Relaxed crystal structures

CaBi7V8O32 (P1), no spin, relaxed in r2SCAN:
{"group": "P1", "cell": {"a": 10.028, "b": 11.95, "c": 10.57, "alpha": 89.67, "beta": 90.26, "gamma": 90.16}, "sites": [["Bi", "1a", 0.005, 0.109, 0.994], ["Ca", "1a", 0.4991, 0.13, 0.4966], ["Bi", "1a", 0.4976, 0.1183, -0.0022], ["Bi", "1a", -0.0026, 0.1151, 0.4921], ["Ca", "1a", -0.0006, 0.8784, 0.2497], ["Bi", "1a", -0.002, 0.882, 0.7417], ["Bi", "1a", 0.5008, 0.8956, 0.2551], ["Bi", "1a", 0.4971, 0.8937, 0.7385], ["Bi", "1a", 0.2473, 0.3903, 0.253], ["Bi", "1a", 0.257, 0.391, 0.7422], ["Bi", "1a", 0.7465, 0.39, 0.2558], ["Bi", "1a", 0.7501, 0.3898, 0.7506], ["Bi", "1a", 0.2492, 0.6191, 0.9974], ["Bi", "1a", 0.2502, 0.6254, 0.4947], ["Bi", "1a", 0.7485, 0.6229, 0.0048], ["Bi", "1a", 0.7506, 0.624, 0.4997], ["V", "1a", 0.9943, 0.3873, 0.0117], ["V", "1a", -0.0002, 0.3981, 0.5018], ["V", "1a", 0.4989, 0.3972, 1.001], ["V", "1a", 0.4984, 0.3976, 0.5024], ["V", "1a", 0.9966, 0.615, 0.2527], ["V", "1a", 0.0021, 0.6093, 0.7503], ["V", "1a", 0.498, 0.6113, 0.2491], ["V", "1a", 0.5012, 0.6102, 0.7516], ["V", "1a", 0.2418, 0.1067, 0.2437], ["V", "1a", 0.2517, 0.1127, 0.7466], ["V", "1a", 0.7477, 0.1151, 0.2448], ["V", "1a", 0.7549, 0.1074, 0.7567], ["V", "1a", 0.2488, 0.897, 0.9957], ["V", "1a", 0.2486, 0.8997, 0.4941], ["V", "1a", 0.7509, 0.8985, 0.0021], ["V", "1a", 0.7487, 0.9015, 0.4978], ["O", "1a", 0.0603, 0.2808, 0.9202], ["O", "1a", 0.5751, 0.3126, 0.8981], ["O", "1a", 0.0715, 0.3133, 0.3962], ["O", "1a", 0.5682, 0.309, 0.4016], ["O", "1a", 0.9184, 0.3188, 0.1272], ["O", "1a", 0.4194, 0.3104, 0.1002], ["O", "1a", 0.9267, 0.3125, 0.6062], ["O", "1a", 0.424, 0.3106, 0.6058], ["O", "1a", 0.1552, 0.1865, 0.1343], ["O", "1a", 0.6672, 0.2045, 0.1502], ["O", "1a", 0.179, 0.1991, 0.6437], ["O", "1a", 0.6825, 0.1997, 0.6612], ["O", "1a", 0.8319, 0.1834, 0.8744], ["O", "1a", 0.3271, 0.1982, 0.8492], ["O", "1a", 0.8198, 0.1992, 0.3519], ["O", "1a", 0.3154, 0.1983, 0.3389], ["O", "1a", 0.0675, 0.6995, 0.1468], ["O", "1a", 0.5745, 0.695, 0.1447], ["O", "1a", 0.0735, 0.6984, 0.6463], ["O", "1a", 0.5728, 0.6963, 0.6463], ["O", "1a", 0.9299, 0.6939, 0.8552], ["O", "1a", 0.4245, 0.6948, 0.853], ["O", "1a", 0.9255, 0.7015, 0.3567], ["O", "1a", 0.422, 0.6976, 0.3503], ["O", "1a", 0.3201, 0.8087, 0.0981], ["O", "1a", 0.8216, 0.8156, 0.1099], ["O", "1a", 0.325, 0.8139, 0.5986], ["O", "1a", 0.8271, 0.8146, 0.6022], ["O", "1a", 0.6793, 0.8089, 0.9019], ["O", "1a", 0.1766, 0.8126, 0.889], ["O", "1a", 0.6727, 0.8117, 0.3987], ["O", "1a", 0.1743, 0.8094, 0.3964], ["O", "1a", 0.1159, 0.0454, 0.835], ["O", "1a", 0.6249, 0.0337, 0.8325], ["O", "1a", 0.1244, 0.0359, 0.3343], ["O", "1a", 0.6241, 0.0396, 0.3272], ["O", "1a", 0.8811, 0.0556, 0.1495], ["O", "1a", 0.3735, 0.0376, 0.1621], ["O", "1a", 0.8766, 0.0383, 0.6671], ["O", "1a", 0.3756, 0.0397, 0.665], ["O", "1a", 0.1252, 0.4651, 0.0788], ["O", "1a", 0.6252, 0.4702, 0.0858], ["O", "1a", 0.1299, 0.4705, 0.5814], ["O", "1a", 0.6301, 0.4665, 0.5847], ["O", "1a", 0.8771, 0.4627, 0.9242], ["O", "1a", 0.3757, 0.4725, 0.915], ["O", "1a", 0.8733, 0.4731, 0.4199], ["O", "1a", 0.3705, 0.4687, 0.4165], ["O", "1a", 0.1213, 0.97, 0.0786], ["O", "1a", 0.6251, 0.9748, 0.0817], ["O", "1a", 0.1204, 0.97, 0.5834], ["O", "1a", 0.6239, 0.971, 0.5807], ["O", "1a", 0.884, 0.9657, 0.9153], ["O", "1a", 0.375, 0.9719, 0.9138], ["O", "1a", 0.873, 0.974, 0.4115], ["O", "1a", 0.3751, 0.9697, 0.4118], ["O", "1a", 0.37, 0.5384, 0.166], ["O", "1a", 0.8674, 0.5428, 0.173], ["O", "1a", 0.3764, 0.5349, 0.665], ["O", "1a", 0.8733, 0.5381, 0.6697], ["O", "1a", 0.632, 0.5406, 0.8338], ["O", "1a", 0.1294, 0.5348, 0.8299], ["O", "1a", 0.6237, 0.5418, 0.3381], ["O", "1a", 0.129, 0.5427, 0.3314]]}

SrBi7V8O32 (P1), no spin, relaxed in r2SCAN:
{"group": "P1", "cell": {"a": 10.037, "b": 12.048, "c": 10.625, "alpha": 89.75, "beta": 90.38, "gamma": 90}, "sites": [["Bi", "1a", 0.005, 0.109, 0.994], ["Bi", "1a", 0.5032, 0.1106, 0.5014], ["Bi", "1a", 0.4974, 0.1158, 1.0022], ["Bi", "1a", 1.0016, 0.1142, 0.4977], ["Sr", "1a", 1.0024, 0.8731, 0.2509], ["Bi", "1a", 0.9985, 0.8773, 0.7464], ["Bi", "1a", 0.5019, 0.8879, 0.2529], ["Bi", "1a", 0.4999, 0.88, 0.7542], ["Bi", "1a", 0.2498, 0.3879, 0.2572], ["Bi", "1a", 0.2576, 0.3908, 0.7465], ["Bi", "1a", 0.7427, 0.3894, 0.2598], ["Sr", "1a", 0.7507, 0.3726, 0.7568], ["Bi", "1a", 0.2426, 0.6115, 1.0043], ["Bi", "1a", 0.249, 0.6174, 0.5025], ["Bi", "1a", 0.7474, 0.6127, 0.0031], ["Bi", "1a", 0.7499, 0.6132, 0.5087], ["V", "1a", 0.993, 0.3846, 0.0163], ["V", "1a", 0.001, 0.3922, 0.5042], ["V", "1a", 0.4964, 0.3924, 0.0047], ["V", "1a", 0.4985, 0.3977, 0.5077], ["V", "1a", 0.9962, 0.6049, 0.2565], ["V", "1a", 0.0016, 0.6078, 0.7512], ["V", "1a", 0.4973, 0.6103, 0.2515], ["V", "1a", 0.5002, 0.6105, 0.7568], ["V", "1a", 0.243, 0.1073, 0.2446], ["V", "1a", 0.2516, 0.1084, 0.7489], ["V", "1a", 0.7483, 0.1132, 0.2458], ["V", "1a", 0.7561, 0.0986, 0.762], ["V", "1a", 0.2487, 0.8947, 0.9994], ["V", "1a", 0.2539, 0.896, 0.5056], ["V", "1a", 0.7484, 0.8955, 0.001], ["V", "1a", 0.7516, 0.8985, 0.4989], ["O", "1a", 0.057, 0.2781, 0.9223], ["O", "1a", 0.5689, 0.3046, 0.9057], ["O", "1a", 0.0724, 0.3077, 0.3991], ["O", "1a", 0.5716, 0.3102, 0.4081], ["O", "1a", 0.9176, 0.3159, 0.1297], ["O", "1a", 0.4183, 0.3082, 0.1065], ["O", "1a", 0.9338, 0.3048, 0.6066], ["O", "1a", 0.427, 0.3145, 0.6163], ["O", "1a", 0.1557, 0.1864, 0.1369], ["O", "1a", 0.6652, 0.1998, 0.1517], ["O", "1a", 0.1826, 0.1937, 0.6441], ["O", "1a", 0.682, 0.1873, 0.6646], ["O", "1a", 0.8313, 0.1786, 0.8768], ["O", "1a", 0.3259, 0.1912, 0.8532], ["O", "1a", 0.8192, 0.1957, 0.3521], ["O", "1a", 0.3204, 0.1962, 0.3401], ["O", "1a", 0.0687, 0.6859, 0.1479], ["O", "1a", 0.5702, 0.6941, 0.1464], ["O", "1a", 0.0788, 0.6961, 0.6509], ["O", "1a", 0.5748, 0.6963, 0.6537], ["O", "1a", 0.9263, 0.6928, 0.8535], ["O", "1a", 0.4234, 0.6982, 0.8549], ["O", "1a", 0.9302, 0.6918, 0.3604], ["O", "1a", 0.4258, 0.6959, 0.3547], ["O", "1a", 0.3145, 0.8091, 0.1068], ["O", "1a", 0.8177, 0.8113, 0.1052], ["O", "1a", 0.3264, 0.8103, 0.61], ["O", "1a", 0.8285, 0.8127, 0.6027], ["O", "1a", 0.6745, 0.808, 0.8999], ["O", "1a", 0.173, 0.8114, 0.8957], ["O", "1a", 0.6775, 0.8145, 0.3948], ["O", "1a", 0.1833, 0.809, 0.4052], ["O", "1a", 0.1153, 0.0434, 0.8351], ["O", "1a", 0.6272, 0.0272, 0.8398], ["O", "1a", 0.1298, 0.0385, 0.3395], ["O", "1a", 0.6214, 0.0388, 0.3309], ["O", "1a", 0.8811, 0.0564, 0.1497], ["O", "1a", 0.3737, 0.0349, 0.1667], ["O", "1a", 0.8784, 0.0327, 0.6723], ["O", "1a", 0.3781, 0.0348, 0.6688], ["O", "1a", 0.1265, 0.4602, 0.0834], ["O", "1a", 0.6238, 0.4663, 0.0862], ["O", "1a", 0.1315, 0.4657, 0.5838], ["O", "1a", 0.6222, 0.4743, 0.5837], ["O", "1a", 0.8781, 0.4628, 0.9338], ["O", "1a", 0.3722, 0.4679, 0.9201], ["O", "1a", 0.8688, 0.4642, 0.4252], ["O", "1a", 0.3693, 0.4668, 0.422], ["O", "1a", 0.1252, 0.9748, 0.0773], ["O", "1a", 0.6248, 0.9699, 0.0872], ["O", "1a", 0.1231, 0.9666, 0.5877], ["O", "1a", 0.6234, 0.9685, 0.5826], ["O", "1a", 0.8842, 0.9621, 0.9182], ["O", "1a", 0.3783, 0.9639, 0.9175], ["O", "1a", 0.8721, 0.9755, 0.418], ["O", "1a", 0.3839, 0.9664, 0.4218], ["O", "1a", 0.3669, 0.5369, 0.1716], ["O", "1a", 0.8646, 0.5361, 0.1793], ["O", "1a", 0.3703, 0.5369, 0.6723], ["O", "1a", 0.8778, 0.5394, 0.6673], ["O", "1a", 0.6245, 0.5423, 0.8414], ["O", "1a", 0.1258, 0.5312, 0.8341], ["O", "1a", 0.6237, 0.5389, 0.335], ["O", "1a", 0.1264, 0.5333, 0.3374]]}

SrBi7V8O32 (P1), relaxed in r2SCAN:
{"group": "P1", "cell": {"a": 10.021, "b": 14.117, "c": 10.619, "alpha": 67.7, "beta": 90.01, "gamma": 69.33}, "sites": [["Bi", "1a", 0.9505, 0.109, 0.9395], ["Sr", "1a", 0.4352, 0.1311, 0.4332], ["Bi", "1a", 0.4405, 0.1143, 0.9432], ["Bi", "1a", 0.9431, 0.1127, 0.4392], ["Sr", "1a", 0.0609, 0.873, 0.3138], ["Bi", "1a", 0.0564, 0.8809, 0.8019], ["Bi", "1a", 0.5563, 0.8919, 0.3103], ["Bi", "1a", 0.5538, 0.8877, 0.7978], ["Bi", "1a", 0.0532, 0.3913, 0.0561], ["Bi", "1a", 0.0613, 0.3882, 0.548], ["Bi", "1a", 0.551, 0.3896, 0.0617], ["Bi", "1a", 0.5568, 0.3899, 0.5576], ["Bi", "1a", 0.4413, 0.6208, 0.1923], ["Bi", "1a", 0.4413, 0.6198, 0.6951], ["Bi", "1a", 0.9334, 0.6216, 0.1879], ["Bi", "1a", 0.9432, 0.6144, 0.6869], ["V", "1a", 0.8026, 0.3852, 0.8191], ["V", "1a", 0.8016, 0.3953, 0.3041], ["V", "1a", 0.3025, 0.3951, 0.804], ["V", "1a", 0.2959, 0.4027, 0.3022], ["V", "1a", 0.1996, 0.6027, 0.4501], ["V", "1a", 0.1936, 0.6089, 0.9464], ["V", "1a", 0.6976, 0.6084, 0.4473], ["V", "1a", 0.6912, 0.6119, 0.9473], ["V", "1a", 0.1864, 0.1086, 0.1869], ["V", "1a", 0.1964, 0.1103, 0.6931], ["V", "1a", 0.6905, 0.1152, 0.1871], ["V", "1a", 0.7048, 0.1051, 0.7103], ["V", "1a", 0.3013, 0.8958, 0.0507], ["V", "1a", 0.3041, 0.8926, 0.5533], ["V", "1a", 0.7995, 0.8952, 0.0493], ["V", "1a", 0.8031, 0.8959, 0.5525], ["O", "1a", 0.9204, 0.2808, 0.7791], ["O", "1a", 0.4223, 0.3108, 0.7453], ["O", "1a", 0.9142, 0.3112, 0.241], ["O", "1a", 0.4102, 0.317, 0.2433], ["O", "1a", 0.7595, 0.318, 0.9677], ["O", "1a", 0.2633, 0.3107, 0.9454], ["O", "1a", 0.7726, 0.3116, 0.4524], ["O", "1a", 0.2655, 0.3155, 0.4487], ["O", "1a", 0.0613, 0.1862, 0.0373], ["O", "1a", 0.5631, 0.2025, 0.0504], ["O", "1a", 0.0852, 0.1949, 0.5445], ["O", "1a", 0.5888, 0.1972, 0.5692], ["O", "1a", 0.7438, 0.1801, 0.7917], ["O", "1a", 0.2318, 0.1951, 0.7509], ["O", "1a", 0.7172, 0.1979, 0.2549], ["O", "1a", 0.2137, 0.2006, 0.2338], ["O", "1a", 0.2258, 0.6888, 0.3027], ["O", "1a", 0.7256, 0.6923, 0.2983], ["O", "1a", 0.2287, 0.6934, 0.8009], ["O", "1a", 0.7227, 0.6955, 0.8006], ["O", "1a", 0.0744, 0.6965, 0.0012], ["O", "1a", 0.5776, 0.6958, 0.0107], ["O", "1a", 0.0811, 0.6867, 0.5101], ["O", "1a", 0.585, 0.6911, 0.5122], ["O", "1a", 0.4113, 0.81, 0.2002], ["O", "1a", 0.9098, 0.8104, 0.1971], ["O", "1a", 0.42, 0.8078, 0.7019], ["O", "1a", 0.9274, 0.8109, 0.6968], ["O", "1a", 0.7722, 0.8076, 0.9911], ["O", "1a", 0.2704, 0.8113, 0.9887], ["O", "1a", 0.7753, 0.8094, 0.4909], ["O", "1a", 0.2755, 0.8026, 0.5021], ["O", "1a", 0.0917, 0.0455, 0.8119], ["O", "1a", 0.6095, 0.0318, 0.8176], ["O", "1a", 0.1063, 0.0399, 0.3154], ["O", "1a", 0.6113, 0.0337, 0.3053], ["O", "1a", 0.8527, 0.0577, 0.1208], ["O", "1a", 0.3564, 0.0372, 0.1483], ["O", "1a", 0.8598, 0.0361, 0.655], ["O", "1a", 0.3553, 0.0312, 0.6552], ["O", "1a", 0.8954, 0.4625, 0.8467], ["O", "1a", 0.3906, 0.4685, 0.8525], ["O", "1a", 0.8968, 0.4672, 0.3472], ["O", "1a", 0.3952, 0.468, 0.354], ["O", "1a", 0.648, 0.4604, 0.6941], ["O", "1a", 0.142, 0.4686, 0.6798], ["O", "1a", 0.6363, 0.4693, 0.1876], ["O", "1a", 0.1342, 0.4712, 0.181], ["O", "1a", 0.1369, 0.9737, 0.0898], ["O", "1a", 0.6373, 0.9704, 0.0929], ["O", "1a", 0.1359, 0.9661, 0.5985], ["O", "1a", 0.644, 0.961, 0.6034], ["O", "1a", 0.9021, 0.9629, 0.9353], ["O", "1a", 0.392, 0.9689, 0.9346], ["O", "1a", 0.8842, 0.9755, 0.4326], ["O", "1a", 0.3964, 0.9595, 0.4353], ["O", "1a", 0.6038, 0.5368, 0.4035], ["O", "1a", 0.1076, 0.5318, 0.399], ["O", "1a", 0.598, 0.5406, 0.9032], ["O", "1a", 0.1026, 0.5367, 0.8987], ["O", "1a", 0.8574, 0.5392, 0.063], ["O", "1a", 0.3531, 0.541, 0.069], ["O", "1a", 0.864, 0.5351, 0.5621], ["O", "1a", 0.3644, 0.5364, 0.5665]]}

Bi8GeV7O32 (P1), relaxed in r2SCAN:
{"group": "P1", "cell": {"a": 10.014, "b": 12.019, "c": 10.553, "alpha": 89.39, "beta": 90.39, "gamma": 89.79}, "sites": [["Bi", "1a", 0.004, 0.107, 0.996], ["Bi", "1a", 0.4844, 0.1178, 0.4793], ["Bi", "1a", 0.4978, 0.1076, 0.9964], ["Bi", "1a", -0.0039, 0.109, 0.4992], ["Bi", "1a", 0.0002, 0.8773, 0.2512], ["Bi", "1a", -0.0059, 0.8738, 0.7478], ["Bi", "1a", 0.4973, 0.8797, 0.2484], ["Bi", "1a", 0.5009, 0.8834, 0.7448], ["Bi", "1a", 0.2561, 0.3783, 0.2535], ["Bi", "1a", 0.2571, 0.383, 0.7472], ["Bi", "1a", 0.7536, 0.3824, 0.2527], ["Bi", "1a", 0.7521, 0.3632, 0.7434], ["Bi", "1a", 0.2528, 0.6079, 0.9992], ["Bi", "1a", 0.2531, 0.6133, 0.4969], ["Bi", "1a", 0.7555, 0.6084, -0.0035], ["Bi", "1a", 0.754, 0.6127, 0.505], ["V", "1a", 1.0007, 0.3824, 0.0091], ["V", "1a", 0.0044, 0.3892, 0.5016], ["V", "1a", 0.5039, 0.3884, 0.0014], ["V", "1a", 0.5013, 0.3893, 0.5024], ["V", "1a", 0.9991, 0.6039, 0.256], ["V", "1a", 0.004, 0.6013, 0.7502], ["V", "1a", 0.5004, 0.6021, 0.2531], ["V", "1a", 0.5023, 0.6013, 0.7536], ["Ge", "1a", 0.2402, 0.0941, 0.2397], ["V", "1a", 0.2514, 0.1025, 0.75], ["V", "1a", 0.7484, 0.1059, 0.2471], ["Ge", "1a", 0.7576, 0.0962, 0.7616], ["V", "1a", 0.252, 0.8891, 0.9998], ["V", "1a", 0.2459, 0.8911, 0.4977], ["V", "1a", 0.7479, 0.8887, 0.9999], ["V", "1a", 0.7481, 0.892, 0.5008], ["O", "1a", 0.0662, 0.2838, 0.9112], ["O", "1a", 0.5769, 0.303, 0.8983], ["O", "1a", 0.0736, 0.3031, 0.3971], ["O", "1a", 0.5679, 0.3008, 0.3989], ["O", "1a", 0.9207, 0.309, 0.1202], ["O", "1a", 0.4239, 0.3034, 0.1023], ["O", "1a", 0.9301, 0.3039, 0.6073], ["O", "1a", 0.4225, 0.3033, 0.6023], ["O", "1a", 0.1524, 0.1756, 0.1228], ["O", "1a", 0.6741, 0.1947, 0.1488], ["O", "1a", 0.1777, 0.1879, 0.6461], ["O", "1a", 0.6853, 0.2007, 0.668], ["O", "1a", 0.8401, 0.1723, 0.8858], ["O", "1a", 0.3315, 0.1871, 0.8493], ["O", "1a", 0.8199, 0.1885, 0.3541], ["O", "1a", 0.3251, 0.1859, 0.3404], ["O", "1a", 0.069, 0.6895, 0.1499], ["O", "1a", 0.5745, 0.6872, 0.1502], ["O", "1a", 0.0762, 0.6891, 0.6472], ["O", "1a", 0.5745, 0.6854, 0.6464], ["O", "1a", 0.93, 0.6872, 0.8544], ["O", "1a", 0.423, 0.6868, 0.8526], ["O", "1a", 0.927, 0.6898, 0.3607], ["O", "1a", 0.423, 0.6884, 0.3541], ["O", "1a", 0.3237, 0.7993, 0.1019], ["O", "1a", 0.8197, 0.8069, 0.1095], ["O", "1a", 0.3214, 0.8047, 0.6002], ["O", "1a", 0.8254, 0.8042, 0.6049], ["O", "1a", 0.677, 0.7992, 0.8998], ["O", "1a", 0.1813, 0.8063, 0.8935], ["O", "1a", 0.6753, 0.8062, 0.3981], ["O", "1a", 0.1735, 0.8028, 0.3951], ["O", "1a", 0.1175, 0.0381, 0.8414], ["O", "1a", 0.628, 0.0216, 0.8374], ["O", "1a", 0.1216, 0.0238, 0.334], ["O", "1a", 0.6151, 0.0359, 0.327], ["O", "1a", 0.8838, 0.0433, 0.1559], ["O", "1a", 0.3643, 0.0197, 0.1561], ["O", "1a", 0.8755, 0.0259, 0.6679], ["O", "1a", 0.3714, 0.0273, 0.6647], ["O", "1a", 0.1324, 0.4563, 0.0816], ["O", "1a", 0.6322, 0.459, 0.0849], ["O", "1a", 0.135, 0.4595, 0.5818], ["O", "1a", 0.6371, 0.4507, 0.5869], ["O", "1a", 0.8859, 0.4638, 0.926], ["O", "1a", 0.3785, 0.464, 0.9167], ["O", "1a", 0.8779, 0.4641, 0.4206], ["O", "1a", 0.3741, 0.4623, 0.416], ["O", "1a", 0.1138, 0.9543, 0.0797], ["O", "1a", 0.622, 0.9624, 0.0855], ["O", "1a", 0.1176, 0.9602, 0.5843], ["O", "1a", 0.6203, 0.9618, 0.5794], ["O", "1a", 0.8832, 0.9538, 0.9186], ["O", "1a", 0.3789, 0.9613, 0.9129], ["O", "1a", 0.8718, 0.9659, 0.4113], ["O", "1a", 0.3764, 0.9604, 0.4149], ["O", "1a", 0.3755, 0.5287, 0.1671], ["O", "1a", 0.8721, 0.5316, 0.1754], ["O", "1a", 0.3802, 0.5241, 0.6653], ["O", "1a", 0.8792, 0.5322, 0.6665], ["O", "1a", 0.6311, 0.5334, 0.8368], ["O", "1a", 0.1346, 0.5273, 0.83], ["O", "1a", 0.6265, 0.5304, 0.3399], ["O", "1a", 0.1317, 0.532, 0.3339]]}
